Relaxed structures: CuSbSe

One point defect at a time was put into CuSbSe: Cu vacancy; Sb-on-Se antisite; Sb vacancy. The perfect cell has 24 atoms. Its lattice was held, and the atoms relaxed.

A neutral Cu vacancy in CuSbSe (Pnma), 24-atom cell, relaxed in r2SCAN:
23
Lattice="0 4.1222 5.8495 0 -4.1222 5.8495 12.3452 0 0" pbc="T T T"
Sb 0.339 1.031 1.836
Se 4.032 1.031 2.082
Cu 8.469 1.031 2.558
Cu 3.869 -1.002 3.345
Se 8.344 -1.032 3.824
Sb 12.173 -0.959 3.846
Sb 5.933 -1.056 4.905
Sb 5.933 3.117 4.905
Se 2.134 -1.068 5.001
Se 2.134 3.129 5.001
Cu 10.134 -1.033 5.445
Cu 10.134 3.094 5.445
Cu 2.216 1.031 6.163
Se 10.219 -3.092 6.734
Se 10.162 1.031 6.732
Sb 6.337 1.031 6.824
Sb 6.39 -3.092 6.872
Sb 0.214 1.031 7.819
Se 3.942 1.031 7.904
Cu 8.404 1.031 8.39
Cu 3.869 -1.059 9.194
Sb 12.173 -1.102 9.695
Se 8.344 -1.029 9.673

A neutral Cu vacancy in CuSbSe (Pnma), 24-atom cell, relaxed in PBEsol:
23
Lattice="0 4.092 5.7952 0 -4.092 5.7952 12.2311 0 0" pbc="T T T"
Sb 0.451 1.023 1.751
Se 3.933 1.023 2.091
Cu 8.434 1.023 2.517
Cu 3.795 -1.003 3.331
Se 8.281 -1.021 3.767
Sb 12.053 -0.916 3.788
Sb 5.86 -1.046 4.856
Sb 5.86 3.092 4.856
Se 2.102 -1.087 5.012
Se 2.102 3.133 5.012
Cu 10.034 -1.024 5.389
Cu 10.034 3.07 5.389
Cu 2.206 1.023 6.1
Se 10.166 -3.069 6.639
Se 10.057 1.023 6.647
Sb 6.322 -3.069 6.828
Sb 6.285 1.023 6.778
Sb 0.225 1.023 7.747
Se 3.877 1.023 7.862
Cu 8.344 1.023 8.318
Cu 3.795 -1.043 9.126
Sb 12.053 -1.13 9.583
Se 8.281 -1.025 9.562

A neutral Sb-on-Se antisite in CuSbSe (Pnma), 24-atom cell, relaxed in r2SCAN:
24
Lattice="0 4.1222 5.8495 0 -4.1222 5.8495 12.3452 0 0" pbc="T T T"
Sb 0.233 1.031 1.937
Sb 3.989 1.031 2.151
Cu 8.493 1.031 2.549
Cu 3.941 -1.155 3.379
Se 8.368 -1.017 3.788
Sb 12.117 -1.019 3.872
Sb 5.986 -1.081 4.888
Sb 5.986 3.142 4.888
Se 2.159 -1.053 4.975
Se 2.159 3.114 4.975
Cu 10.098 -1.031 5.461
Cu 10.098 3.093 5.461
Cu 2.209 -3.092 6.204
Cu 2.198 1.031 6.195
Se 10.176 -3.092 6.716
Se 10.133 1.031 6.733
Sb 6.493 -3.092 6.826
Sb 6.359 1.031 6.781
Sb 0.185 1.031 7.799
Se 3.957 1.031 7.835
Cu 8.376 1.031 8.388
Cu 3.941 -0.906 9.228
Se 8.368 -1.044 9.637
Sb 12.117 -1.042 9.721

A neutral Sb-on-Se antisite in CuSbSe (Pnma), 24-atom cell, relaxed in PBEsol:
24
Lattice="0 4.092 5.7952 0 -4.092 5.7952 12.2311 0 0" pbc="T T T"
Sb 0.265 1.023 1.92
Sb 3.97 1.023 2.149
Cu 8.456 1.023 2.544
Cu 3.881 -1.162 3.343
Se 8.304 -1.012 3.737
Sb 11.98 -1.009 3.839
Sb 5.913 -1.079 4.836
Sb 5.913 3.125 4.836
Se 2.145 -1.043 4.945
Se 2.145 3.089 4.945
Cu 9.986 -1.022 5.425
Cu 9.986 3.068 5.425
Cu 2.219 -3.069 6.131
Cu 2.175 1.023 6.123
Se 10.087 -3.069 6.636
Sb 6.309 1.023 6.718
Se 10.015 1.023 6.655
Sb 6.476 -3.069 6.767
Sb 0.188 1.023 7.722
Se 3.895 1.023 7.765
Cu 8.302 1.023 8.321
Cu 3.881 -0.884 9.138
Se 8.304 -1.034 9.532
Sb 11.98 -1.037 9.634

A neutral Sb vacancy in CuSbSe (Pnma), 24-atom cell, relaxed in r2SCAN:
23
Lattice="0 4.1222 5.8495 0 -4.1222 5.8495 12.3452 0 0" pbc="T T T"
Se 3.929 1.031 1.992
Cu 8.551 1.031 2.444
Cu 3.852 -1.006 3.347
Se 8.378 -1.014 3.815
Sb 12.087 -0.695 3.788
Sb 5.96 -1.024 4.871
Sb 5.96 3.085 4.871
Se 2.071 -0.98 4.993
Se 2.071 3.041 4.993
Cu 10.163 -1.117 5.502
Cu 10.163 3.179 5.502
Cu 2.507 -3.092 5.95
Cu 2.125 1.031 6.357
Se 10.18 1.031 6.732
Sb 6.389 -3.092 6.832
Se 10.372 -3.092 6.772
Sb 6.35 1.031 6.84
Se 3.943 1.031 7.937
Sb 0.122 1.031 8.005
Cu 8.421 1.031 8.395
Cu 3.852 -1.055 9.196
Sb 12.087 -1.366 9.638
Se 8.378 -1.047 9.664

A neutral Sb vacancy in CuSbSe (Pnma), 24-atom cell, relaxed in PBEsol:
23
Lattice="0 4.092 5.7952 0 -4.092 5.7952 12.2311 0 0" pbc="T T T"
Se 3.887 1.023 1.973
Cu 8.505 1.023 2.459
Cu 3.797 -0.994 3.305
Sb 11.937 -0.638 3.723
Se 8.325 -1.014 3.78
Sb 5.885 -1.022 4.821
Sb 5.885 3.068 4.821
Se 2.047 -0.965 4.945
Se 2.047 3.011 4.945
Cu 10.063 -1.109 5.465
Cu 10.063 3.155 5.465
Cu 2.495 -3.069 5.873
Cu 2.114 1.023 6.284
Se 10.321 -3.069 6.743
Se 10.076 1.023 6.652
Sb 6.365 -3.069 6.781
Sb 6.3 1.023 6.784
Sb 0.13 1.023 7.938
Se 3.885 1.023 7.877
Cu 8.359 1.023 8.324
Cu 3.797 -1.052 9.1
Sb 11.937 -1.408 9.518
Se 8.325 -1.032 9.575
